Relaxed structures from a DFT study of these cases:
- acetone adsorbed on methylated amorphous SiO2 (a model of SiOCH), with 2.8 Si-CH3 and 1.4 OH per nm²
- the reaction O-H* + acetone → O-(acetone·H)* on methylated amorphous SiO2 (a model of SiOCH), with 2.8 Si-CH3 and 1.4 OH per nm²
- the reaction acetone → C3H6O(CH3)* (in which the surface's Si-C bond parts, with what it took from the surface in brackets) on methylated amorphous SiO2 (a model of SiOCH), with 2.8 Si-CH3 and 1.4 OH per nm²

They can include metastable forms and reference structures, such as a clean host or a free molecule. Learned potentials proposed many of the starting structures, and made any amorphous part.

A slab (C7H26O57Si29), relaxed in r2SCAN+rVV10 with the first 34 atoms held:
119
Lattice="12.0481 0 0 -0.1842 12.0409 0 0 0 30" pbc="T T F"
H 6.495 8.504 6
H 1.397 2.37 6.221
H 5.891 4.253 6.189
H 11.44 11.547 6.236
O 0.269 11.59 6.618
O 0.771 2.226 6.933
O 8.161 3.645 7.092
H 10.634 4.226 7.212
Si 6.606 3.958 7.436
Si 6.571 8.685 7.449
Si 0.771 0.764 7.654
O 7.192 10.182 7.744
H 2.94 4.14 7.884
Si 9.444 3.98 8.027
O 5.941 2.668 8.148
O 7.549 7.546 8.092
O 5.076 8.57 8.086
O 2.237 0.405 8.21
O 6.488 5.182 8.481
O 9.145 0.083 8.704
O 11.695 0.874 8.784
O 9.067 5.368 8.81
O 3.884 10.753 8.875
O 9.703 2.679 8.951
Si 7.654 6.183 8.968
Si 7.948 10.878 9
Si 3.326 0.06 9.346
Si 10.2 1.178 9.301
Si 4.285 9.267 9.312
O 8.806 9.659 9.647
O 2.968 8.441 9.835
O 6.863 11.426 10.101
O 5.329 9.28 10.562
O 2.308 11.819 10.685
Si 3.008 4.299 9.331
O 3.007 5.893 9.475
O 4.474 1.163 9.663
Si 5.365 2.516 9.671
O 4.377 3.743 9.99
O 1.789 3.605 10.145
O 7.304 6.466 10.515
Si 2.843 7.027 10.584
O 6.524 2.63 10.824
O 10.326 1.088 10.901
Si 9.205 9.482 11.212
O 1.4 6.807 11.293
O 10.683 10.03 11.472
O 11.724 3.26 11.551
O 4.128 7.036 11.59
Si 1.294 3.32 11.666
O 9.019 7.968 11.72
Si 7.098 11.468 11.713
Si 10.462 2.33 11.93
O 9.036 3.159 11.868
Si 4.967 8.403 11.917
O 7.943 0.847 12.049
Si 7.58 2.409 12.041
Si 7.673 7.093 11.951
Si 2.004 0.303 12.129
O 8.175 10.347 12.096
O 1.984 1.937 12.194
O 0.317 11.841 12.335
O 6.406 7.965 12.518
O 1.691 4.588 12.631
Si 1.151 6.131 12.754
Si 11.436 10.608 12.78
O 5.872 11.281 12.751
O 3.978 9.262 12.862
O 7.995 5.962 13.032
O 0.29 9.359 13.267
O 2.743 11.641 13.269
O 10.739 1.809 13.414
O 11.694 6.129 13.362
O 7.08 2.729 13.554
H 9.24 3.892 13.737
O 1.929 7.174 13.747
O 10.401 11.227 13.874
Si 3.351 10.288 13.951
Si 1.131 8.487 14.343
H 3.225 3.724 14.379
Si 5.974 11.241 14.415
Si 10.338 0.685 14.513
H 4.29 2.291 14.452
O 9.169 4.275 14.621
Si 8.5 5.766 14.571
H 7.032 9.095 14.714
H 8.272 10.345 14.713
O 8.772 0.94 14.829
Si 7.41 1.833 14.921
Si 11.294 6.492 14.941
O 2.263 9.51 14.877
O 4.528 10.722 14.947
O 6.224 0.719 14.962
C 3.616 2.94 15.02
O 9.7 6.811 14.953
C 7.267 10.107 15.05
O 1.354 2.265 15.212
H 6.229 5.439 15.414
O 0.05 7.872 15.375
C 2.508 2.104 15.582
H 0.008 1.366 15.716
C 7.093 6.03 15.723
H 6.802 7.082 15.703
O 11.211 0.875 15.843
H 4.214 3.363 15.831
H 11.427 4.187 15.793
H 0.869 5.091 16.087
C 11.827 5.157 16.084
H 7.247 10.12 16.143
H 3.749 0.509 16.281
C 7.33 2.741 16.514
C 2.876 1.077 16.608
H 6.48 3.418 16.57
H 8.241 3.301 16.709
H 2.04 0.412 16.816
H 7.346 5.775 16.752
H 11.506 5.379 17.105
H 7.21 1.987 17.296
H 3.166 1.593 17.529
